Relaxed structures from a DFT study of these cases:
- Pt in place of one Si atom in the top plane of the Ni/Si-terminated NiSi(111) surface; axes b < a < c
- Pt in place of one Si atom 0.3 Å below the Ni/Si-terminated NiSi(111) surface; axes b < a < c
- Pt in place of one Si atom 2.5 Å below the Ni/Si-terminated NiSi(111) surface; axes b < a < c
- Pt in place of one Si atom 4.9 Å below the Ni/Si-terminated NiSi(111) surface; axes b < a < c

They can include metastable forms, forms that only their symmetry keeps from distorting, and reference structures, such as a clean host or a free molecule. Many lattices were held, and may come from another functional. Learned potentials proposed many of the starting structures, and made any amorphous part.

A slab (36 Ni, 1 Pt and 39 Si atoms), relaxed in rev-vdW-DF2 with the first 26 atoms held:
76
Lattice="10.154 0 0 -0.47 7.5943 0 0 0 24.3" pbc="T T F"
Si 8.977 0.833 5.5
Si 3.665 4.63 5.5
Ni 1.128 0.699 5.714
Ni 5.97 4.496 5.714
Si 5.958 2.223 5.849
Si 0.646 6.02 5.849
Si 3.379 1.497 5.925
Si 8.221 5.294 5.925
Ni 8.209 3.022 6.06
Ni 2.897 6.819 6.06
Si 0.36 2.887 6.274
Si 5.202 6.684 6.274
Ni 7.278 0.711 7.01
Ni 1.966 4.508 7.01
Ni 4.285 3.147 7.279
Ni 9.127 6.944 7.279
Si 1.049 0.97 8.015
Si 5.891 4.768 8.015
Ni 3.354 0.836 8.229
Ni 8.196 4.633 8.229
Si 5.605 1.635 8.44
Si 8.184 2.361 8.365
Si 0.293 5.432 8.44
Si 2.872 6.158 8.365
Ni 0.281 3.159 8.575
Ni 5.123 6.956 8.575
Si 2.583 3.015 8.769
Si 7.427 6.819 8.778
Ni 4.186 4.647 9.536
Ni 9.506 0.859 9.563
Ni 6.491 3.303 9.796
Ni 1.175 7.089 9.807
Si 3.239 1.13 10.527
Si 8.069 4.936 10.544
Ni 5.562 0.992 10.711
Ni 0.239 4.807 10.758
Si 7.819 1.793 10.936
Si 0.224 2.534 10.899
Si 5.06 6.304 10.891
Si 2.497 5.564 10.951
Ni 2.466 3.29 11.081
Ni 7.293 7.103 11.094
Si 4.78 3.191 11.296
Si 9.62 6.985 11.338
Ni 1.538 1.031 12.052
Ni 6.365 4.826 12.076
Ni 8.707 3.463 12.306
Ni 3.41 7.229 12.255
Si 5.453 1.298 12.972
Si 0.106 5.117 13.104
Ni 7.737 1.161 13.2
Ni 2.435 4.951 13.207
Si 9.991 1.931 13.511
Si 2.333 2.723 13.479
Si 7.181 6.496 13.457
Ni 4.649 3.449 13.564
Ni 9.45 7.269 13.618
Si 4.625 5.727 13.697
Si 1.678 7.104 13.734
Si 6.992 3.365 13.802
Ni 3.683 1.205 14.365
Ni 8.537 5.028 14.618
Ni 0.624 3.653 14.807
Ni 5.529 7.564 14.856
Si 7.649 1.393 15.549
Ni 0.626 6.186 15.588
Pt 3.235 6.648 15.735
Ni 9.959 1.264 15.773
Si 5.073 2.25 15.77
Si 2.38 4.482 15.937
Ni 4.636 4.461 15.94
Si 2.025 0.806 15.981
Ni 6.933 3.544 16.034
Si 6.51 5.807 16.049
Si 8.682 6.808 16.162
Si 9.137 3.367 16.342

A slab (36 Ni, 1 Pt and 39 Si atoms), relaxed in rev-vdW-DF2 with the first 26 atoms held:
76
Lattice="10.154 0 0 -0.47 7.5943 0 0 0 24.3" pbc="T T F"
Si 8.977 0.833 5.5
Si 3.665 4.63 5.5
Ni 1.128 0.699 5.714
Ni 5.97 4.496 5.714
Si 5.958 2.223 5.849
Si 0.646 6.02 5.849
Si 3.379 1.497 5.925
Si 8.221 5.294 5.925
Ni 8.209 3.022 6.06
Ni 2.897 6.819 6.06
Si 0.36 2.887 6.274
Si 5.202 6.684 6.274
Ni 7.278 0.711 7.01
Ni 1.966 4.508 7.01
Ni 4.285 3.147 7.279
Ni 9.127 6.944 7.279
Si 1.049 0.97 8.015
Si 5.891 4.768 8.015
Ni 3.354 0.836 8.229
Ni 8.196 4.633 8.229
Si 5.605 1.635 8.44
Si 8.184 2.361 8.365
Si 0.293 5.432 8.44
Si 2.872 6.158 8.365
Ni 0.281 3.159 8.575
Ni 5.123 6.956 8.575
Si 2.585 3.014 8.763
Si 7.425 6.819 8.774
Ni 4.187 4.657 9.549
Ni 9.504 0.851 9.555
Ni 6.492 3.304 9.796
Ni 1.18 7.089 9.81
Si 3.241 1.117 10.534
Si 8.07 4.941 10.536
Ni 5.558 0.997 10.721
Ni 0.236 4.797 10.74
Si 7.816 1.788 10.925
Si 0.231 2.52 10.886
Si 5.049 6.317 10.913
Si 2.489 5.57 10.973
Ni 2.467 3.293 11.058
Ni 7.299 7.104 11.092
Si 4.783 3.198 11.304
Si 9.624 6.971 11.339
Ni 1.54 0.993 12.055
Ni 6.375 4.837 12.075
Ni 8.696 3.459 12.281
Ni 3.387 7.228 12.307
Si 5.438 1.312 12.985
Si 0.136 5.107 13.069
Ni 7.74 1.183 13.196
Ni 2.443 4.925 13.234
Si 2.395 2.687 13.382
Si 7.212 6.521 13.434
Si 9.992 1.923 13.451
Ni 4.663 3.455 13.586
Ni 9.511 7.254 13.641
Si 4.651 5.728 13.698
Si 6.996 3.379 13.804
Si 1.687 7.073 13.87
Ni 3.701 1.203 14.446
Ni 8.558 5.047 14.569
Ni 0.694 3.614 14.748
Ni 6.056 0.004 14.827
Si 7.663 1.437 15.565
Ni 9.909 1.42 15.714
Pt 3.357 6.573 15.671
Si 5.153 2.261 15.786
Si 2.019 1.927 15.937
Si 2.51 4.431 15.869
Ni 4.774 4.491 15.935
Ni 6.983 3.603 16.036
Si 6.66 5.893 16.03
Si 8.931 6.863 16.038
Ni 0.982 7.306 15.992
Si 9.172 3.487 16.27

A slab (36 Ni, 1 Pt and 39 Si atoms), relaxed in rev-vdW-DF2 with the first 26 atoms held:
76
Lattice="10.154 0 0 -0.47 7.5943 0 0 0 24.3" pbc="T T F"
Si 8.977 0.833 5.5
Si 3.665 4.63 5.5
Ni 1.128 0.699 5.714
Ni 5.97 4.496 5.714
Si 5.958 2.223 5.849
Si 0.646 6.02 5.849
Si 3.379 1.497 5.925
Si 8.221 5.294 5.925
Ni 8.209 3.022 6.06
Ni 2.897 6.819 6.06
Si 0.36 2.887 6.274
Si 5.202 6.684 6.274
Ni 7.278 0.711 7.01
Ni 1.966 4.508 7.01
Ni 4.285 3.147 7.279
Ni 9.127 6.944 7.279
Si 1.049 0.97 8.015
Si 5.891 4.768 8.015
Ni 3.354 0.836 8.229
Ni 8.196 4.633 8.229
Si 5.605 1.635 8.44
Si 8.184 2.361 8.365
Si 0.293 5.432 8.44
Si 2.872 6.158 8.365
Ni 0.281 3.159 8.575
Ni 5.123 6.956 8.575
Si 2.582 3.016 8.772
Si 7.429 6.822 8.778
Ni 4.186 4.648 9.531
Ni 9.504 0.86 9.566
Ni 6.512 3.296 9.797
Ni 1.171 7.087 9.817
Si 3.232 1.125 10.525
Si 8.082 4.948 10.53
Ni 5.558 0.996 10.712
Ni 0.239 4.806 10.763
Si 0.234 2.525 10.905
Si 5.05 6.321 10.867
Si 7.812 1.78 10.975
Si 2.489 5.558 10.955
Ni 2.474 3.285 11.09
Ni 7.3 7.109 11.104
Si 4.787 3.166 11.258
Si 9.618 6.986 11.359
Ni 6.363 4.822 12.028
Ni 1.552 1 12.077
Ni 8.69 3.471 12.28
Ni 3.369 7.235 12.268
Si 5.472 1.278 13.009
Si 0.113 5.104 13.106
Ni 2.416 4.932 13.229
Ni 7.762 1.176 13.297
Si 4.64 5.71 13.449
Si 7.171 6.507 13.442
Si 10.005 1.923 13.452
Si 2.361 2.685 13.464
Ni 4.634 3.46 13.494
Ni 9.49 7.249 13.692
Si 6.965 3.368 13.784
Si 1.656 7.083 13.827
Ni 3.747 1.204 14.39
Ni 8.503 5.025 14.552
Ni 0.657 3.564 14.762
Ni 5.39 7.364 14.805
Si 7.278 1.42 15.631
Ni 9.582 1.412 15.638
Ni 4.587 4.966 15.658
Si 4.668 2.683 15.79
Si 2.42 4.492 15.815
Pt 2.75 6.846 15.916
Ni 6.738 3.634 15.998
Si 6.615 5.907 16.069
Si 8.755 6.827 16.116
Si 9.055 3.547 16.276
Ni 0.357 5.423 16.307
Si 1.201 0.251 16.42

A slab (36 Ni, 1 Pt and 39 Si atoms), relaxed in rev-vdW-DF2 with the first 26 atoms held:
76
Lattice="10.154 0 0 -0.47 7.5943 0 0 0 24.3" pbc="T T F"
Si 8.977 0.833 5.5
Si 3.665 4.63 5.5
Ni 1.128 0.699 5.714
Ni 5.97 4.496 5.714
Si 5.958 2.223 5.849
Si 0.646 6.02 5.849
Si 3.379 1.497 5.925
Si 8.221 5.294 5.925
Ni 8.209 3.022 6.06
Ni 2.897 6.819 6.06
Si 0.36 2.887 6.274
Si 5.202 6.684 6.274
Ni 7.278 0.711 7.01
Ni 1.966 4.508 7.01
Ni 4.285 3.147 7.279
Ni 9.127 6.944 7.279
Si 1.049 0.97 8.015
Si 5.891 4.768 8.015
Ni 3.354 0.836 8.229
Ni 8.196 4.633 8.229
Si 5.605 1.635 8.44
Si 8.184 2.361 8.365
Si 0.293 5.432 8.44
Si 2.872 6.158 8.365
Ni 0.281 3.159 8.575
Ni 5.123 6.956 8.575
Si 2.585 3.025 8.776
Si 7.426 6.811 8.761
Ni 9.504 0.853 9.551
Ni 4.191 4.653 9.557
Ni 6.497 3.294 9.8
Ni 1.177 7.096 9.809
Si 3.227 1.143 10.531
Si 8.093 4.918 10.532
Ni 5.552 1.001 10.724
Ni 0.257 4.8 10.76
Si 7.81 1.771 10.945
Si 0.221 2.523 10.9
Si 5.052 6.327 10.891
Si 2.504 5.586 10.954
Ni 2.468 3.312 11.096
Ni 7.299 7.093 11.058
Si 4.783 3.167 11.31
Si 9.622 6.986 11.323
Ni 6.368 4.794 12.029
Ni 1.541 1.041 12.084
Ni 8.699 3.424 12.292
Ni 3.375 7.266 12.284
Si 5.482 1.281 13.034
Si 0.125 5.089 13.073
Ni 7.791 1.124 13.239
Ni 2.424 4.965 13.244
Si 2.421 2.708 13.438
Si 7.277 6.439 13.353
Si 4.671 5.756 13.489
Si 10.015 1.951 13.579
Ni 4.686 3.479 13.595
Ni 9.504 7.259 13.578
Si 6.975 3.244 13.797
Si 1.672 7.148 13.826
Ni 3.791 1.209 14.51
Ni 8.525 4.839 14.454
Ni 5.64 7.438 14.813
Ni 0.764 3.683 14.892
Si 8.176 0.749 15.548
Ni 4.672 5.212 15.722
Si 2.296 5.26 15.65
Ni 0.107 1.517 15.952
Si 4.562 2.94 15.995
Ni 6.704 3.678 15.982
Si 6.963 5.891 15.976
Ni 1.546 7.485 16.021
Si 2.261 2.218 16.071
Si 8.91 3.282 16.125
Pt 9.252 6.615 16.144
Si 3.783 7.246 16.203

A slab (36 Ni, 1 Pt and 39 Si atoms), relaxed in rev-vdW-DF2 with the first 26 atoms held:
76
Lattice="10.154 0 0 -0.47 7.5943 0 0 0 24.3" pbc="T T F"
Si 8.977 0.833 5.5
Si 3.665 4.63 5.5
Ni 1.128 0.699 5.714
Ni 5.97 4.496 5.714
Si 5.958 2.223 5.849
Si 0.646 6.02 5.849
Si 3.379 1.497 5.925
Si 8.221 5.294 5.925
Ni 8.209 3.022 6.06
Ni 2.897 6.819 6.06
Si 0.36 2.887 6.274
Si 5.202 6.684 6.274
Ni 7.278 0.711 7.01
Ni 1.966 4.508 7.01
Ni 4.285 3.147 7.279
Ni 9.127 6.944 7.279
Si 1.049 0.97 8.015
Si 5.891 4.768 8.015
Ni 3.354 0.836 8.229
Ni 8.196 4.633 8.229
Si 5.605 1.635 8.44
Si 8.184 2.361 8.365
Si 0.293 5.432 8.44
Si 2.872 6.158 8.365
Ni 0.281 3.159 8.575
Ni 5.123 6.956 8.575
Si 2.585 3.025 8.782
Si 7.424 6.811 8.756
Ni 9.504 0.841 9.55
Ni 4.189 4.656 9.555
Ni 6.498 3.3 9.806
Ni 1.17 7.094 9.812
Si 3.222 1.143 10.534
Si 8.09 4.932 10.524
Ni 5.547 1.003 10.737
Ni 0.253 4.797 10.731
Si 7.806 1.76 10.933
Si 0.222 2.517 10.888
Si 5.049 6.326 10.899
Si 2.501 5.586 10.956
Ni 2.471 3.314 11.105
Ni 7.291 7.096 11.057
Si 4.79 3.179 11.308
Si 9.616 6.989 11.349
Ni 1.524 1.039 12.077
Ni 6.387 4.826 12.055
Ni 8.695 3.404 12.24
Ni 3.366 7.271 12.287
Si 0.142 5.081 13.015
Si 5.449 1.26 13.067
Ni 7.768 1.152 13.244
Ni 2.437 4.973 13.259
Si 2.397 2.702 13.443
Si 7.256 6.509 13.371
Si 4.682 5.784 13.514
Si 9.976 1.933 13.593
Ni 4.651 3.492 13.579
Ni 9.526 7.229 13.646
Si 6.933 3.247 13.754
Si 1.682 7.158 13.828
Ni 8.47 4.817 14.29
Ni 3.773 1.229 14.57
Ni 0.744 3.703 14.868
Ni 5.672 7.44 14.894
Si 7.612 1.483 15.681
Ni 4.693 5.233 15.744
Si 2.294 5.26 15.661
Ni 9.957 1.375 15.845
Si 7.171 5.976 15.913
Si 2.103 2.179 16.045
Si 4.539 2.99 15.96
Ni 6.746 3.67 15.953
Ni 1.519 7.497 16.018
Si 9.038 3.55 16.244
Pt 9.612 6.024 16.16
Si 3.766 7.247 16.236

A slab (36 Ni, 1 Pt and 39 Si atoms), relaxed in rev-vdW-DF2 with the first 26 atoms held:
76
Lattice="10.154 0 0 -0.47 7.5943 0 0 0 24.3" pbc="T T F"
Si 8.977 0.833 5.5
Si 3.665 4.63 5.5
Ni 1.128 0.699 5.714
Ni 5.97 4.496 5.714
Si 5.958 2.223 5.849
Si 0.646 6.02 5.849
Si 3.379 1.497 5.925
Si 8.221 5.294 5.925
Ni 8.209 3.022 6.06
Ni 2.897 6.819 6.06
Si 0.36 2.887 6.274
Si 5.202 6.684 6.274
Ni 7.278 0.711 7.01
Ni 1.966 4.508 7.01
Ni 4.285 3.147 7.279
Ni 9.127 6.944 7.279
Si 1.049 0.97 8.015
Si 5.891 4.768 8.015
Ni 3.354 0.836 8.229
Ni 8.196 4.633 8.229
Si 5.605 1.635 8.44
Si 8.184 2.361 8.365
Si 0.293 5.432 8.44
Si 2.872 6.158 8.365
Ni 0.281 3.159 8.575
Ni 5.123 6.956 8.575
Si 2.585 3.029 8.771
Si 7.432 6.825 8.789
Ni 4.192 4.665 9.546
Ni 9.507 0.86 9.569
Ni 6.502 3.298 9.791
Ni 1.187 7.074 9.796
Si 3.247 1.135 10.506
Si 8.086 4.926 10.534
Ni 5.567 1.018 10.737
Ni 0.259 4.815 10.784
Si 0.211 2.558 10.879
Si 5.045 6.346 10.886
Si 7.816 1.797 10.983
Si 2.491 5.577 11.017
Ni 2.48 3.305 11.077
Ni 7.309 7.109 11.117
Si 4.784 3.181 11.27
Si 9.626 6.952 11.331
Ni 1.494 1.006 11.929
Ni 6.347 4.818 12.026
Ni 8.72 3.476 12.306
Ni 3.38 7.273 12.263
Si 5.438 1.307 13.049
Si 0.168 5.197 13.175
Ni 7.704 1.169 13.273
Ni 2.419 4.796 13.277
Si 9.998 1.844 13.39
Si 2.404 2.542 13.381
Si 7.076 6.479 13.437
Ni 4.651 3.491 13.52
Si 4.58 5.739 13.471
Ni 9.22 7.204 13.584
Si 6.948 3.326 13.771
Pt 1.601 7.19 14.072
Ni 8.468 4.952 14.502
Ni 3.865 1.382 14.643
Ni 0.673 3.475 14.8
Ni 5.429 7.411 14.855
Ni 9.73 1.278 15.616
Si 7.352 1.416 15.66
Si 2.004 5.15 15.661
Ni 4.454 5.199 15.733
Si 1.861 1.603 15.781
Si 4.585 2.998 15.919
Ni 6.708 3.688 15.985
Si 6.744 5.942 16.014
Si 9.087 6.658 16
Si 3.302 7.184 16.004
Si 8.942 3.338 16.125
Ni 1.035 7.111 16.622

A slab (36 Ni, 1 Pt and 39 Si atoms), relaxed in rev-vdW-DF2 with the first 26 atoms held:
76
Lattice="10.154 0 0 -0.47 7.5943 0 0 0 24.3" pbc="T T F"
Si 8.977 0.833 5.5
Si 3.665 4.63 5.5
Ni 1.128 0.699 5.714
Ni 5.97 4.496 5.714
Si 5.958 2.223 5.849
Si 0.646 6.02 5.849
Si 3.379 1.497 5.925
Si 8.221 5.294 5.925
Ni 8.209 3.022 6.06
Ni 2.897 6.819 6.06
Si 0.36 2.887 6.274
Si 5.202 6.684 6.274
Ni 7.278 0.711 7.01
Ni 1.966 4.508 7.01
Ni 4.285 3.147 7.279
Ni 9.127 6.944 7.279
Si 1.049 0.97 8.015
Si 5.891 4.768 8.015
Ni 3.354 0.836 8.229
Ni 8.196 4.633 8.229
Si 5.605 1.635 8.44
Si 8.184 2.361 8.365
Si 0.293 5.432 8.44
Si 2.872 6.158 8.365
Ni 0.281 3.159 8.575
Ni 5.123 6.956 8.575
Si 2.569 3.02 8.762
Si 7.421 6.799 8.773
Ni 9.455 0.848 9.448
Ni 4.166 4.627 9.53
Ni 1.193 7.087 9.748
Ni 6.51 3.297 9.815
Si 3.204 1.137 10.514
Si 8.109 5.034 10.588
Ni 5.48 0.995 10.729
Ni 0.23 4.635 10.732
Si 7.794 1.689 10.899
Si 0.196 2.373 10.903
Si 2.404 5.547 10.912
Si 4.911 6.289 10.896
Ni 7.006 7.054 11.045
Ni 2.439 3.292 11.064
Si 4.748 3.149 11.293
Pt 9.493 6.964 11.533
Ni 6.295 4.769 12.032
Ni 1.629 1.076 12.115
Ni 8.635 3.374 12.253
Ni 3.282 7.211 12.273
Si -0.055 5.125 13.04
Si 5.351 1.245 13.053
Ni 7.662 1.08 13.189
Ni 2.287 4.947 13.206
Si 2.316 2.731 13.436
Si 7.189 6.43 13.38
Si 9.935 1.816 13.492
Si 4.576 5.702 13.468
Ni 4.594 3.438 13.592
Si 6.919 3.259 13.737
Si 1.504 7.087 13.755
Ni 9.34 7.213 14.052
Ni 3.592 1.145 14.489
Ni 8.428 4.904 14.597
Ni 0.575 3.583 14.822
Ni 5.432 7.372 14.843
Si 7.441 1.332 15.597
Si 2.099 5.131 15.625
Ni 4.479 5.145 15.71
Ni 9.803 1.382 15.851
Si 4.304 2.905 15.943
Ni 6.533 3.55 15.913
Si 1.929 2.063 16.003
Si 6.758 5.85 16.008
Ni 1.19 7.351 15.96
Si 3.471 7.139 16.177
Si 8.806 3.348 16.251
Si 9.084 6.716 16.259
